Relaxed surfaces of Sr5V3O13 (P63/m)

Miller indices refer to the conventional cell with roughly a = 10.2 Å, c = 7.5 Å. A slab's termination, or an adsorbate's site, needn't be the most stable one. Unless it was free, the lattice is the bulk crystal's, which may come from another functional.

A (0001) slab (26 O, 10 Sr and 6 V atoms), relaxed in r2SCAN with the first 8 atoms held:
42
Lattice="10.0719 0 0 -5.036 8.7225 0 0 0 22.8467" pbc="T T F"
O -0.782 2.995 10.926
O 2.834 6.548 10.926
O -2.051 7.903 10.926
Sr 5.036 2.908 11.413
Sr 0 5.815 11.434
O 7.087 0.82 11.92
O 2.202 2.175 11.92
O 5.818 5.728 11.92
Sr 0 5.815 7.96
O -0.637 3.129 8.199
O 2.644 6.606 8.199
O -2.007 7.709 8.199
O 3.828 1.4 9.522
O 6.946 2.615 9.522
V -1.65 3.445 9.526
O 4.334 4.708 9.522
V 2.877 5.57 9.526
V -1.227 8.429 9.526
O 0 0 9.595
Sr 7.528 0.081 9.65
Sr 1.342 2.163 9.65
O 1.418 4.62 9.59
O -1.744 5.184 9.59
Sr 6.238 6.479 9.65
O 0.326 7.641 9.59
O 0 0 13.24
Sr -1.202 2.244 13.196
Sr 3.694 6.56 13.196
Sr -2.492 8.641 13.196
V 6.263 0.293 13.321
O 4.711 1.082 13.258
V 2.158 3.152 13.321
O 6.779 3.539 13.258
O 0.701 4.015 13.325
O 3.618 4.102 13.258
V 6.686 5.278 13.321
O -1.91 6.108 13.325
O 1.208 7.323 13.325
O 7.045 1.012 14.647
O 2.39 2.115 14.647
O 5.673 5.595 14.647
Sr 5.036 2.908 14.887

A (0001) slab (26 O, 10 Sr and 6 V atoms), relaxed in r2SCAN with the first 22 atoms held:
42
Lattice="10.0719 0 0 -5.036 8.7225 0 0 0 22.8467" pbc="T T F"
Sr 0 5.815 6.71
O -0.637 3.129 6.949
O 2.644 6.606 6.949
O -2.007 7.709 6.949
O 0 0 8.345
O 3.828 1.4 8.272
O 6.946 2.615 8.272
V -1.65 3.445 8.276
O 1.418 4.62 8.34
O 4.334 4.708 8.272
O -1.744 5.184 8.34
V 2.877 5.57 8.276
O 0.326 7.641 8.34
V -1.227 8.429 8.276
Sr 7.528 0.081 8.4
Sr 1.342 2.163 8.4
Sr 6.238 6.479 8.4
O -0.782 2.995 9.676
O 2.834 6.548 9.676
O -2.051 7.903 9.676
Sr 5.036 2.908 10.163
Sr 0 5.815 10.184
O 7.23 0.819 10.72
O 2.131 2.052 10.72
O 5.748 5.851 10.72
O 4.74 1.085 11.921
O 6.762 3.562 11.921
O 3.606 4.075 11.921
Sr -1.185 2.261 11.969
Sr 3.671 6.565 11.969
Sr -2.485 8.619 11.969
V 6.294 0.317 12.064
V 2.163 3.113 12.064
O 0.719 3.998 12.088
V 6.65 5.293 12.064
O -1.933 6.101 12.088
O 1.214 7.346 12.088
O 0 0 12.154
O 6.99 1.066 13.424
O 2.464 2.136 13.424
O 5.654 5.521 13.424
Sr 5.036 2.908 13.614

A (0001) slab with OH added as an adsorbate (1 H, 27 O, 10 Sr and 6 V atoms, net moment 1 μB), relaxed in r2SCAN with the first 22 atoms held:
44
Lattice="10.0719 0 0 -5.036 8.7225 0 0 0 22.8467" pbc="T T F"
Sr 0 5.815 6.71
O -0.637 3.129 6.949
O 2.644 6.606 6.949
O -2.007 7.709 6.949
O 0 0 8.345
O 3.828 1.4 8.272
O 6.946 2.615 8.272
V -1.65 3.445 8.276
O 1.418 4.62 8.34
O 4.334 4.708 8.272
O -1.744 5.184 8.34
V 2.877 5.57 8.276
O 0.326 7.641 8.34
V -1.227 8.429 8.276
Sr 7.528 0.081 8.4
Sr 1.342 2.163 8.4
Sr 6.238 6.479 8.4
O -0.782 2.995 9.676
O 2.834 6.548 9.676
O -2.051 7.903 9.676
Sr 5.036 2.908 10.163
Sr 0 5.815 10.184
O 2.117 2.064 10.72
O 5.769 5.698 10.696
O 7.24 0.782 10.777
O 4.781 1.136 11.914
Sr -1.079 2.217 11.923
O 3.58 4.126 11.891
Sr 3.735 6.634 11.938
V 2.155 3.153 12.044
O 1.053 7.356 11.988
Sr -2.426 8.631 11.972
V 6.299 0.275 12.126
O 6.803 3.484 12.052
O 0.711 4.037 12.063
V 6.664 5.226 12.085
O -1.946 6.077 12.086
O -4.908 8.701 12.338
H -5.008 8.706 13.298
O 7.698 0.542 13.407
O 2.46 2.203 13.423
O 5.633 5.524 13.407
Sr 4.923 2.978 13.664
O 6.381 0.901 13.936

A (0001) slab (52 O, 20 Sr and 12 V atoms, net moment 0.1 μB), relaxed in r2SCAN+rVV10:
84
Lattice="10.0132 0 0 -5.0066 8.6717 0 0 0 30.2294" pbc="T T F"
Sr 5.007 2.891 8.154
O 6.901 1.124 8.294
O 2.529 2.134 8.294
O 5.59 5.414 8.294
O 0 0 9.393
O 0.66 3.936 9.512
O -1.928 6.132 9.512
O 1.268 7.275 9.512
V 6.264 0.304 9.646
V 2.138 3.094 9.646
V 6.617 5.273 9.646
Sr -1.172 2.196 9.685
Sr 3.691 6.558 9.685
Sr -2.519 8.589 9.685
O 4.707 1.031 9.868
O 6.767 3.561 9.868
O 3.546 4.079 9.868
O 7.235 0.755 10.964
O 2.043 2.028 10.964
O 5.742 5.888 10.964
Sr 0 5.781 11.075
Sr 5.007 2.891 11.631
O -0.811 2.596 12.073
O 3.164 6.672 12.073
O -2.353 8.076 12.073
O 1.4 4.611 12.921
O -1.714 5.154 12.921
O 0.314 7.579 12.921
V -1.688 3.469 13.244
V 2.847 5.475 13.244
V -1.158 8.399 13.244
Sr 7.575 0.101 13.365
O 4.052 1.418 13.384
Sr 1.306 2.062 13.365
O 6.76 2.8 13.384
O 4.208 4.454 13.384
Sr 6.139 6.509 13.365
O 0 0 14.367
O -0.788 3.26 14.675
O 2.578 6.359 14.675
O -1.79 7.724 14.675
Sr 0 5.781 14.946
Sr 5.007 2.891 15.284
O 6.797 0.947 15.556
O 2.429 2.312 15.556
O 5.794 5.412 15.556
O 0 0 15.864
O 0.798 4.218 16.847
O -1.753 5.872 16.847
O 0.955 7.254 16.847
Sr -1.132 2.162 16.865
Sr 3.7 6.61 16.865
Sr -2.568 8.571 16.865
V 6.165 0.272 16.987
V 2.16 3.197 16.987
V 6.695 5.203 16.987
O 4.693 1.093 17.309
O 6.72 3.518 17.309
O 3.607 4.061 17.309
O 7.359 0.596 18.157
O 1.843 2 18.157
O 5.817 6.075 18.157
Sr 0 5.781 18.6
Sr 5.007 2.891 19.155
O -0.736 2.782 19.267
O 2.965 6.644 19.267
O -2.229 7.918 19.267
O 1.461 4.592 20.362
O -1.76 5.11 20.362
O 0.299 7.641 20.362
Sr 7.525 0.083 20.545
Sr 1.316 2.113 20.545
Sr 6.179 6.476 20.545
V -1.611 3.398 20.585
V 2.869 5.577 20.585
V -1.258 8.368 20.585
O 3.739 1.396 20.719
O 6.934 2.54 20.719
O 4.346 4.735 20.719
O 0 0 20.84
O -0.583 3.258 21.937
O 2.477 6.538 21.937
O -1.894 7.548 21.937
Sr 0 5.781 22.076

A (11-21) slab (78 O, 30 Sr and 18 V atoms), relaxed in r2SCAN+rVV10 with the first 50 atoms held:
126
Lattice="12.4525 0 0 0.375 12.4468 0 0 0 27.9925" pbc="T T F"
O 6.863 1.005 11.828
Sr 8.959 11.66 11.847
Sr 4.394 0.236 11.916
Sr 0.382 4.398 11.929
Sr 5.679 8.614 11.857
O 10.365 3.629 12.018
Sr 8.644 5.421 11.998
Sr 11.924 8.467 11.988
O 2.888 11.011 12.351
O 10.302 0.915 12.452
O 5.127 6.125 12.58
O 4.402 2.706 12.688
O 6.71 10.663 12.834
Sr 0.355 0.207 12.95
O 9.902 9.608 12.959
V 10.389 2.421 13.236
O 12.506 6.29 13.613
O 3.939 8.685 13.63
O 1.225 9.12 13.636
V 2.733 9.905 13.654
O 2.109 4.017 13.771
O 2.434 1.212 13.89
V 3.22 2.718 13.93
Sr 6.608 2.385 14.003
O 11.918 2.483 13.975
O 9.711 6.421 14.018
Sr 2.568 6.52 13.99
V 5.957 6.186 14.062
O 6.743 7.693 14.103
O 7.067 4.887 14.221
V 6.819 11.446 14.338
O 5.237 0.219 14.363
O 9.124 2.614 14.38
O 8.326 12.231 14.357
V 11.24 6.483 14.757
Sr 8.822 8.697 15.043
O 12.102 11.743 15.033
O 2.841 10.688 15.159
O 4.774 6.198 15.305
O 4.049 2.78 15.413
O 11.327 7.989 15.54
O 6.664 10.34 15.642
Sr 9.705 0.437 16.004
Sr 0.533 3.483 15.994
O 11.264 5.276 15.975
Sr 3.498 0.29 16.136
Sr 8.795 4.506 16.063
Sr 4.783 8.669 16.077
Sr 0.592 9.691 16.145
O 2.313 7.899 16.165
O 10.576 7.039 7.87
O 4.647 9.822 7.864
Sr 4.636 7.311 8.097
Sr 12.632 8.222 8.211
O 7.393 10.718 8.405
Sr 7.563 4.361 8.62
O 2.218 6.814 8.628
O 0.462 10.689 8.563
O 0.436 1.814 8.674
O 10.184 4.318 8.711
O 5.526 5.343 8.778
Sr 8.794 8.745 8.858
V 5.927 10.097 8.955
V 10.357 5.933 9.171
O 8.129 2.059 9.426
O 6.463 8.493 9.437
O 8.761 6.353 9.749
O 10.948 9.281 9.748
O 10.511 12.022 9.66
Sr 10.646 2.001 9.767
O 5.364 2.146 9.849
Sr 2.705 10.679 9.837
V 11.717 10.844 9.782
V 1.409 1.939 10.025
O 2.144 3.468 10.219
O 2.438 0.579 10.335
V 2.368 7.296 10.27
O 3.861 8.078 10.328
O 11.485 6.205 10.424
O 1.23 8.56 10.382
O 5.242 10.803 10.363
V 6.861 2.175 10.565
Sr 4.384 4.359 10.727
O 7.02 3.801 11.19
O 0.196 1.979 11.278
O 12.419 10.933 11.327
O 2.222 6.12 11.489
O 9.206 8.993 11.947
O 12.798 12.358 16.046
O 6.956 2.784 16.503
O 8.98 6.925 16.715
O 9.585 10.418 16.666
O 2.157 5.104 16.802
Sr 4.792 4.545 17.266
V 2.316 6.729 17.427
O 7.947 0.344 17.611
O 10.146 2.7 17.566
O 4.31 10.548 17.629
O 5.316 0.827 17.664
V 6.809 1.608 17.723
O 6.739 8.325 17.657
O 7.033 5.436 17.774
V 7.768 6.965 17.967
O 3.812 6.759 18.143
O 0.416 2.551 18.244
Sr 10.983 6.903 18.225
V 10.287 10.507 18.211
Sr 6.847 10.672 18.155
O 11.055 12.07 18.244
O 11.493 9.329 18.332
O 2.714 0.412 18.556
O 1.048 6.845 18.566
V 11.272 2.972 18.821
V 3.625 11.255 19.038
Sr 0.382 0.159 19.134
O 3.651 3.561 19.215
O 11.445 4.586 19.281
O 8.741 7.09 19.319
O 6.959 2.09 19.365
Sr 1.614 4.543 19.373
O 9.09 10.661 19.429
O 2.159 10.633 19.588
Sr 8.997 0.681 19.783
Sr 4.541 1.594 19.895
O 11.053 1.866 20.122
O 4.905 11.529 20.128

A (10-11) slab (52 O, 20 Sr and 12 V atoms), relaxed in r2SCAN+rVV10 with the first 38 atoms held:
84
Lattice="10.0132 0 0 5.0066 11.4017 0 0 0 27.674" pbc="T T F"
V 7.843 1.19 11.676
O 4.679 6.863 11.7
O 3.312 0.95 11.88
O 7.817 2.849 12.047
Sr 5.007 9.416 11.969
O 12.21 8.529 12.064
O 6.373 0.519 12.249
V 6.179 6.23 12.24
O 9.224 0.415 12.337
O 9.246 9.795 12.276
O 10.013 6.008 12.429
Sr 12.528 5.933 12.493
Sr 5.007 2.616 12.908
O 7.049 7.518 12.927
V 8.349 11.048 12.994
O 10.781 2.86 13.33
O 5.987 4.932 13.348
O 6.775 10.526 13.439
Sr 8.67 4.389 13.812
Sr 11.356 10.03 13.862
O 3.238 3.894 14.234
O 4.239 0.158 14.344
O 14.04 9.487 14.326
V 1.665 3.372 14.68
O 12.977 6.901 14.747
Sr 10.013 0.402 14.766
O 10.013 8.411 15.245
Sr 7.498 8.486 15.181
O 5.795 2.603 15.336
O 8.647 2.499 15.425
O 10.781 4.624 15.398
V 3.834 8.189 15.434
O 7.203 0.169 15.627
O 7.817 5.89 15.61
Sr 5.007 5.003 15.705
O 1.694 2.067 15.794
V 7.176 1.827 15.998
O 5.334 7.557 15.974
O 5.766 9.597 7.767
Sr 14.174 11.327 8.48
O 8.36 10.189 8.806
O 4.888 4.639 8.869
O 3.028 2.353 9.004
O 9.439 2.408 9.125
V 6.762 9.846 9.117
Sr 4.77 7.049 9.195
Sr 7.289 3.638 9.673
V 4.026 3.439 9.785
O 10.708 9.097 9.805
O 13.589 9.278 9.76
O 12.362 6.833 9.948
O 7.648 1.021 9.969
O 5.986 11.117 10.017
Sr 4.934 0.054 10.131
O 6.629 8.436 10.124
O 5.337 2.508 10.426
V 12.172 8.464 10.358
Sr 1.305 2.027 10.919
O 7.138 5.725 10.904
Sr 8.835 7.775 11.002
O 3.15 3.944 11.176
O 6.863 10.475 16.498
Sr 11.191 6.644 16.672
Sr 3.702 0.99 16.755
O 12.888 8.694 16.77
O 9.683 0.509 17.248
V 7.854 5.955 17.315
Sr 10.085 2.963 17.543
O 3.384 5.984 17.551
O 7.372 1.996 17.705
O 4.027 3.302 17.657
O 7.664 7.586 17.726
O 6.437 5.141 17.914
O 9.318 5.323 17.869
V 5.988 10.98 17.889
Sr 12.737 10.781 18.001
O 5.581 0.609 18.548
Sr 5.243 7.37 18.479
V 3.251 4.573 18.557
O 1.979 0.664 18.67
O 5.126 9.78 18.805
O 11.666 4.23 18.868
Sr 5.852 3.092 19.193
O 4.247 4.822 19.907

A (10-12) slab (104 O, 40 Sr and 24 V atoms), relaxed in r2SCAN+rVV10 with the first 92 atoms held:
168
Lattice="10.0132 0 0 0 18.8571 0 0 0 30.8691" pbc="T T F"
O 0.767 0.359 11.95
V 6.179 3.901 11.916
O 0 3.633 12.03
O 5.007 13.061 12.03
Sr 2.491 13.152 11.992
Sr 2.515 3.542 12.069
V 8.841 12.793 12.145
O 4.239 16.335 12.111
O 2.197 6.148 12.435
O 0.328 12.028 12.471
O 5.987 2.332 12.585
Sr 5.007 7.022 12.609
Sr 0 16.442 12.587
Sr 8.67 1.675 12.866
Sr 6.179 11.013 12.905
O 7.049 4.925 12.956
O 9.246 7.292 13.015
O 3.238 1.076 13.122
V 2.837 10.141 13.277
O 7.203 15.962 13.339
V 1.665 0.444 13.391
O 8.319 9.851 13.4
O 1.366 9.329 13.623
O 7.971 12.836 13.604
O 4.218 9.204 13.677
O 8.647 18.246 13.842
O 5.795 18.372 13.788
O 2.043 14.74 13.861
V 8.349 8.274 14.074
O 2.81 11.613 14.126
O 1.694 17.724 14.064
V 7.176 17.434 14.188
O 6.775 7.643 14.343
O 0.767 1.426 14.45
O 2.964 3.793 14.508
Sr 1.343 7.044 14.599
Sr 3.834 16.563 14.56
Sr 5.007 1.696 14.856
O 4.027 6.386 14.879
Sr 0 11.134 14.878
O 7.817 2.571 15.03
O 9.685 15.548 14.993
V 1.172 14.783 15.32
O 0 5.086 15.435
Sr 7.498 5.176 15.396
O 5.774 11.24 15.354
O 5.007 14.514 15.435
V 3.834 4.817 15.549
O 9.246 8.36 15.515
Sr 7.522 14.424 15.473
O 7.203 17.029 15.839
O 5.334 4.052 15.876
Sr 5.007 8.466 15.991
O 0.98 13.214 15.99
Sr 0 17.904 16.013
Sr 1.172 3.037 16.309
Sr 3.664 12.556 16.27
O 2.043 15.807 16.361
O 4.239 18.174 16.419
O 8.245 11.957 16.526
V 7.843 2.166 16.681
O 2.197 7.987 16.743
O 3.312 1.876 16.805
V 6.671 11.326 16.795
O 6.373 1.354 17.028
O 2.964 4.86 17.008
O 9.224 1.228 17.081
O 3.64 10.271 17.246
O 0.789 10.396 17.192
O 7.049 6.764 17.265
V 3.342 0.298 17.478
O 7.817 3.638 17.53
O 6.701 9.749 17.469
V 2.17 9.459 17.592
O 1.769 18.524 17.747
O 5.774 12.308 17.854
O 7.971 14.675 17.913
Sr 8.841 8.587 17.964
Sr 6.349 17.925 18.003
Sr 5.007 3.158 18.282
Sr 0 12.578 18.26
O 9.033 17.268 18.284
O 4.679 7.572 18.398
O 2.81 13.452 18.435
V 6.179 6.807 18.724
O 0.767 3.265 18.758
O 0 6.539 18.839
O 5.007 15.967 18.839
Sr 2.491 16.058 18.8
O 4.239 0.384 18.919
Sr 2.515 6.448 18.877
V 8.841 15.699 18.953
O 3.195 0.852 7.712
O 4.827 3.294 8.153
O 7.662 18.541 8.207
Sr 5.075 17.601 8.329
O 5.718 8.364 8.576
Sr 7.356 2.201 8.73
V 4.041 1.876 8.753
O 5.376 0.904 9.255
O 9.726 2.299 9.265
Sr 4.813 5.452 9.304
Sr 1.239 0.374 9.55
O 4.424 15.36 9.556
Sr 3.944 9.571 9.691
O 8.291 8.788 9.777
V 7.925 18.155 9.846
O 2.276 5.135 9.921
V 6.707 8.313 9.963
O 3.234 17.768 10.002
O 3.102 2.048 10.17
O 9.414 17.426 10.16
O 6.525 17.227 10.305
O 7.008 3.913 10.421
O 3.624 7.419 10.444
O 0.738 7.462 10.449
O 6.641 6.698 10.583
V 3.377 16.166 10.646
O 7.829 0.78 10.71
V 2.14 6.569 10.789
O 1.926 15.355 10.956
O 5.827 9.286 11.119
O 7.963 11.754 11.143
Sr 8.852 5.698 11.165
Sr 6.411 15.003 11.269
Sr 9.827 9.632 11.44
O 8.922 14.38 11.527
Sr 4.984 0.164 11.552
O 4.671 4.667 11.641
O 2.821 10.575 11.589
O 0.336 14.933 19.228
Sr 0.022 0.578 19.318
O 6.098 5.22 19.342
O 2.186 9.025 19.28
Sr 5.192 9.968 19.429
Sr 8.609 4.597 19.6
O 7.057 7.846 19.726
O 9.193 10.314 19.75
Sr 6.167 13.902 19.705
O 3.081 4.245 19.913
V 2.867 13.031 20.081
V 1.63 3.434 20.223
O 7.195 18.821 20.158
O 8.379 12.901 20.286
O 4.269 12.138 20.42
O 1.382 12.181 20.425
O 8.012 15.687 20.448
O 8.495 2.374 20.565
O 5.607 2.173 20.707
O 1.903 17.553 20.698
O 1.773 1.832 20.868
V 8.313 11.287 20.905
O 2.73 14.465 20.949
V 7.095 1.445 21.023
O 6.729 10.812 21.092
Sr 1.062 10.029 21.178
Sr 3.767 0.369 21.319
O 0.583 4.241 21.313
Sr 0.193 14.148 21.565
O 5.295 17.301 21.599
O 9.645 18.698 21.616
Sr 7.664 17.399 22.138
V 0.966 17.724 22.116
O 9.301 11.236 22.293
Sr 9.945 2.001 22.54
O 7.356 1.059 22.662
O 0.18 16.307 22.716
O 1.815 18.746 23.157

A (10-10) slab (52 O, 20 Sr and 12 V atoms), relaxed in r2SCAN+rVV10 with the first 62 atoms held:
84
Lattice="7.4028 0 0 0 10.0132 0 0 0 35.5715" pbc="T T F"
O 1.851 1.769 11.894
Sr 0.012 0 12.005
Sr 3.689 0 12.005
O 0.492 4.239 12.094
O 3.21 4.239 12.094
V 5.552 7.176 12.289
O 5.552 1.694 12.604
V 1.851 3.342 12.581
O 5.552 8.647 13.172
O 5.552 5.795 13.308
O 1.851 9.224 13.592
O 1.851 6.373 13.728
V 5.552 1.665 14.319
O 1.851 3.312 14.296
V 1.851 7.843 14.611
O 4.193 0.767 14.806
O 6.911 0.767 14.806
Sr 3.713 5.007 14.895
Sr 7.391 5.007 14.895
O 5.552 3.238 15.006
Sr 1.851 1.172 15.558
O 0.492 7.817 15.631
O 3.21 7.817 15.631
Sr 5.552 8.67 15.657
O 5.552 5.987 16.372
O 1.851 5.334 16.662
O 0.492 2.964 16.961
O 3.21 2.964 16.961
V 1.851 3.834 17.494
Sr 5.552 2.515 17.687
O 1.851 0 17.786
O 5.552 0 17.786
Sr 1.851 7.498 17.884
V 5.552 6.179 18.077
O 4.193 7.049 18.611
O 6.911 7.049 18.611
O 5.552 4.679 18.909
O 1.851 4.027 19.2
Sr 1.851 1.343 19.915
O 4.193 2.197 19.94
O 6.911 2.197 19.94
Sr 5.552 8.841 20.013
O 1.851 6.775 20.566
Sr 0.012 5.007 20.676
Sr 3.689 5.007 20.676
O 0.492 9.246 20.765
O 3.21 9.246 20.765
V 5.552 2.17 20.961
O 5.552 6.701 21.276
V 1.851 8.349 21.252
O 5.552 3.64 21.844
O 5.552 0.789 21.98
O 1.851 4.218 22.263
O 1.851 1.366 22.4
V 5.552 6.671 22.991
O 1.851 8.319 22.967
V 1.851 2.837 23.283
O 4.193 5.774 23.478
O 6.911 5.774 23.478
Sr 3.713 0 23.567
Sr 7.391 0 23.567
O 5.552 8.245 23.677
O 5.552 9.84 7.975
Sr 5.552 7.684 9.049
O 5.552 5.315 9.253
V 5.552 0.777 9.396
O 4.194 1.676 9.859
O 6.91 1.676 9.859
O 5.552 9.481 10.565
Sr 5.552 3.557 10.989
Sr 1.851 6.142 11.348
O 4.126 7.227 11.293
O 6.978 7.227 11.293
Sr 5.552 3.871 24.224
O 0.425 2.786 24.278
O 3.276 2.786 24.278
Sr 1.851 6.456 24.582
O 1.851 0.532 25.006
O 0.493 8.337 25.713
O 3.209 8.337 25.713
V 1.851 9.236 26.175
O 1.851 4.698 26.317
Sr 1.851 2.329 26.523
O 1.851 0.173 27.596

A (10-11) slab (78 O, 30 Sr and 18 V atoms), relaxed in r2SCAN+rVV10 with the first 56 atoms held:
126
Lattice="10.0132 0 0 5.0066 11.4017 0 0 0 33.3042" pbc="T T F"
Sr 5.007 2.616 12.908
O 7.049 7.518 12.927
V 8.349 11.048 12.994
O 10.781 2.86 13.33
O 5.987 4.932 13.348
O 6.775 10.526 13.439
Sr 8.67 4.389 13.812
Sr 11.356 10.03 13.862
O 3.238 3.894 14.234
O 4.239 0.158 14.344
O 14.04 9.487 14.326
V 1.665 3.372 14.68
O 12.977 6.901 14.747
Sr 10.013 0.402 14.766
O 10.013 8.411 15.245
Sr 7.498 8.486 15.181
O 5.795 2.603 15.336
O 8.647 2.499 15.425
O 10.781 4.624 15.398
V 3.834 8.189 15.434
O 7.203 0.169 15.627
O 7.817 5.89 15.61
Sr 5.007 5.003 15.705
O 1.694 2.067 15.794
V 7.176 1.827 15.998
O 5.334 7.557 15.974
O 7.049 10.56 16.49
Sr 3.834 1.107 16.614
Sr 11.185 6.717 16.691
O 12.977 8.666 16.814
O 9.685 0.267 17.33
V 7.843 5.997 17.306
O 3.312 5.757 17.511
Sr 10.013 2.82 17.6
O 7.203 1.934 17.695
O 7.817 7.655 17.677
O 4.239 3.2 17.907
O 6.373 5.325 17.879
V 6.179 11.036 17.87
O 9.224 5.221 17.968
Sr 12.528 10.74 18.124
O 10.013 10.814 18.06
Sr 5.007 7.422 18.538
O 2.043 0.923 18.558
V 3.342 4.452 18.624
O 10.781 7.666 18.96
O 5.987 9.739 18.978
O 1.769 3.93 19.07
Sr 8.67 9.195 19.442
Sr 6.349 3.435 19.493
O 13.251 8.7 19.865
O 9.033 2.891 19.957
O 4.239 4.964 19.974
V 11.678 8.178 20.31
O 7.971 0.306 20.377
Sr 10.013 5.208 20.397
O 5.774 9.572 7.751
Sr 14.179 11.305 8.504
O 8.391 10.14 8.774
O 4.882 4.633 8.871
O 3.037 2.325 9.002
O 9.41 2.354 9.139
Sr 4.768 7.056 9.14
V 6.788 9.813 9.091
Sr 7.282 3.611 9.665
V 4.011 3.433 9.784
O 13.636 9.262 9.757
O 7.538 0.935 9.945
O 10.757 9.143 9.887
O 12.367 6.857 9.978
O 6.034 11.087 10.006
Sr 4.909 0.067 10.12
O 6.659 8.394 10.086
O 5.32 2.516 10.448
V 12.224 8.488 10.404
Sr 1.284 2.013 10.934
O 7.292 5.673 10.941
Sr 8.873 7.779 10.986
O 3.111 3.938 11.157
O 4.776 6.795 11.61
V 7.785 1.137 11.65
O 3.303 0.948 11.886
O 7.819 2.81 11.985
Sr 5.054 9.391 11.959
O 12.352 8.548 12.111
V 6.26 6.197 12.214
O 9.183 0.38 12.255
O 6.366 0.516 12.343
O 9.25 9.795 12.276
O 10.04 6.062 12.445
Sr 12.582 5.961 12.456
Sr 2.438 1.863 20.848
O 4.98 1.762 20.859
O 8.654 7.308 20.961
O 5.836 7.444 21.049
O 10.777 9.43 21.029
V 8.759 1.627 21.091
O 7.675 10.678 21.194
O 7.2 5.014 21.32
Sr 4.959 9.835 21.346
O 11.717 6.876 21.418
O 10.244 1.029 21.694
V 7.234 6.687 21.654
O 1.896 3.886 22.147
Sr 6.147 0.045 22.318
O 7.728 2.151 22.363
Sr 3.722 5.811 22.37
O 9.7 5.308 22.856
V 7.803 10.737 22.9
Sr 10.11 7.757 23.185
O 13.367 10.831 23.218
O 2.653 0.967 23.326
O 3.979 8.139 23.298
O 7.482 6.889 23.359
O 9.269 10.083 23.417
V 11.009 4.391 23.52
O 6.39 9.964 23.548
Sr 7.738 4.213 23.64
Sr 10.251 0.768 24.164
O 5.609 5.47 24.165
V 13.238 9.413 24.213
O 11.983 5.498 24.302
O 10.138 3.19 24.433
O 11.635 9.086 24.53
Sr 5.847 7.921 24.8
O 4.239 9.653 25.553
